Relaxed structures: Pm-3m LaZn(110) on Fd-3m ZrW2(110)

2 cells of LaZn(110) on 1 of ZrW2(110), with [1-10] along [1-10]; the film is strained by +1.8% and +1.8% in the plane and −1.6% along its normal. The learned potential PET-MAD placed the film on the substrate, for up to three pairs of terminations. DFT then relaxed up to 6 Å on each side of the interface, with the rest of the substrate held and the rest of the film rigid, and the same atoms of each slab alone.

The interface (10 La, 20 W, 10 Zn and 10 Zr atoms), relaxed in r2SCAN+rVV10:
50
Lattice="5.3788 0 0 0 7.6068 0 0 0 38.4" pbc="T T F"
W 2.69 2.827 6.888
W 1.328 0.921 7.964
W 4.058 0.925 7.968
Zr 0.005 3.715 8.064
Zr 2.692 5.623 8.053
W 0.006 6.653 9.182
W 2.693 2.855 9.345
Zr 0.002 1.87 10.618
W 1.336 4.777 10.624
W 4.048 4.777 10.625
Zr 2.69 7.596 10.594
W 2.691 2.857 11.991
W 0.001 6.663 11.979
W 1.345 0.951 13.314
W 4.034 0.951 13.314
Zr 0 3.803 13.314
Zr 2.689 5.705 13.314
W 2.688 2.85 14.659
W 5.377 6.661 14.664
Zr 5.373 1.884 15.999
W 1.333 4.765 16.003
W 4.032 4.766 16.002
Zr 2.689 7.602 16.02
W 2.675 2.858 17.331
W 5.376 6.659 17.442
Zr 5.351 3.761 18.544
Zr 2.697 5.699 18.635
W 1.315 0.935 18.714
W 4.062 0.941 18.716
W 2.607 2.834 19.942
La 0.081 6.471 20.901
Zn 2.746 0.412 21.083
Zn 2.967 4.834 21.51
La 5.34 2.498 21.635
La 2.429 2.525 23.731
Zn 4.872 4.779 23.835
Zn 4.971 0.498 23.937
La 2.296 6.473 23.948
Zn 2.62 0.715 26.515
La 5.31 2.616 26.515
Zn 2.62 4.518 26.515
La 5.31 6.42 26.515
La 2.62 2.612 29.044
La 2.62 6.415 29.044
Zn 5.312 0.715 29.169
Zn 5.312 4.519 29.169
Zn 2.62 0.717 31.563
La 5.311 2.62 31.644
Zn 2.62 4.52 31.563
La 5.311 6.423 31.644

The strained slab of Pm-3m LaZn(110) alone (10 La and 10 Zn atoms), relaxed in r2SCAN+rVV10:
20
Lattice="5.3788 0 0 0 7.6068 0 0 0 24" pbc="T T F"
Zn 2.588 0.717 6.921
La 5.279 2.614 6.926
Zn 2.597 4.511 6.926
La 5.28 6.424 6.923
Zn 5.192 0.716 9.377
La 2.523 2.611 9.42
Zn 5.193 4.52 9.376
La 2.522 6.42 9.415
Zn 2.548 0.717 12.005
La 5.237 2.619 12.005
Zn 2.548 4.521 12.005
La 5.237 6.422 12.005
La 2.547 2.614 14.534
La 2.547 6.418 14.534
Zn 5.239 0.718 14.66
Zn 5.239 4.521 14.66
Zn 2.547 0.719 17.054
La 5.239 2.623 17.134
Zn 2.547 4.523 17.054
La 5.239 6.426 17.134

The interface (10 La, 20 W, 10 Zn and 10 Zr atoms), relaxed in r2SCAN+rVV10:
50
Lattice="5.3788 0 0 0 7.6068 0 0 0 38.4" pbc="T T F"
Zr 0.004 1.954 7.422
W 1.351 4.753 7.376
W 4.04 4.754 7.377
Zr 2.691 7.557 7.423
W 2.697 2.848 8.523
W 0.004 6.658 8.518
W 1.346 0.949 9.899
W 4.037 0.951 9.899
Zr 0.002 3.826 9.921
Zr 2.69 5.677 9.92
W 2.691 2.849 11.285
W 0.002 6.658 11.285
Zr 2.689 0 12.615
Zr 0 1.902 12.615
W 1.345 4.754 12.615
W 4.034 4.754 12.615
W 2.689 2.853 13.96
W 0 6.656 13.96
W 1.341 0.945 15.298
W 4.032 0.951 15.302
Zr 5.375 3.803 15.305
Zr 2.687 5.704 15.306
W 2.69 2.841 16.652
W 5.374 6.658 16.659
Zr 2.693 0.004 17.951
Zr 5.358 1.909 17.95
W 1.328 4.737 17.993
W 4.032 4.773 17.997
W 2.743 2.899 19.279
W 0.082 6.628 19.294
Zn 2.512 5.48 20.301
Zn 1.309 1.081 20.364
La 5.183 3.938 21.036
La 3.995 0.412 21.229
La 2.064 3.191 23.118
La 1.675 7 23.274
Zn 4.353 5.48 23.582
Zn 4.808 1.804 23.72
Zn 1.833 1.786 26.063
La 4.523 3.688 26.063
Zn 1.833 5.589 26.063
La 4.523 7.491 26.063
La 1.833 3.683 28.592
La 1.833 7.486 28.592
Zn 4.524 1.786 28.717
Zn 4.524 5.59 28.717
Zn 1.833 1.788 31.112
Zn 1.833 5.591 31.112
La 4.524 3.691 31.192
La 4.524 7.494 31.192

The interface (10 La, 20 W, 10 Zn and 10 Zr atoms), relaxed in r2SCAN+rVV10:
50
Lattice="5.3788 0 0 0 7.6068 0 0 0 38.4" pbc="T T F"
W 2.695 2.955 7.025
W 0.006 6.556 7.021
W 1.348 0.947 8.077
W 4.037 0.947 8.079
Zr 0.004 3.793 8.2
Zr 2.695 5.71 8.201
W 2.692 2.862 9.486
W 0.004 6.644 9.486
Zr 0 1.9 10.802
W 1.347 4.753 10.843
W 4.036 4.753 10.842
Zr 2.689 7.605 10.802
W 2.689 2.853 12.181
W 0 6.656 12.181
W 1.345 0.951 13.525
W 4.034 0.951 13.525
Zr 0 3.803 13.525
Zr 2.689 5.705 13.525
W 2.688 2.847 14.873
W 5.378 6.654 14.862
Zr 2.687 0.009 16.211
Zr 5.377 1.904 16.241
W 1.343 4.753 16.221
W 4.03 4.753 16.22
W 2.687 2.885 17.624
W 5.374 6.656 17.57
Zr 5.37 3.805 18.846
Zr 2.684 5.739 18.753
W 1.36 0.929 18.866
W 4.008 0.932 18.866
Zn 5.365 6.358 20.254
Zn 5.366 1.562 21.08
La 2.667 3.099 21.062
La 2.67 7.272 21.599
La 5.312 4.092 23.23
La 5.299 0.231 23.914
Zn 2.566 2.023 23.981
Zn 2.605 5.458 24.042
Zn 0.022 1.838 26.474
La 2.711 3.739 26.474
Zn 0.022 5.641 26.474
La 2.711 7.543 26.474
La 0.021 3.735 29.003
La 0.021 7.538 29.003
Zn 2.713 1.838 29.128
Zn 2.713 5.642 29.128
Zn 0.021 1.84 31.523
Zn 0.021 5.643 31.523
La 2.712 3.743 31.603
La 2.712 7.546 31.603
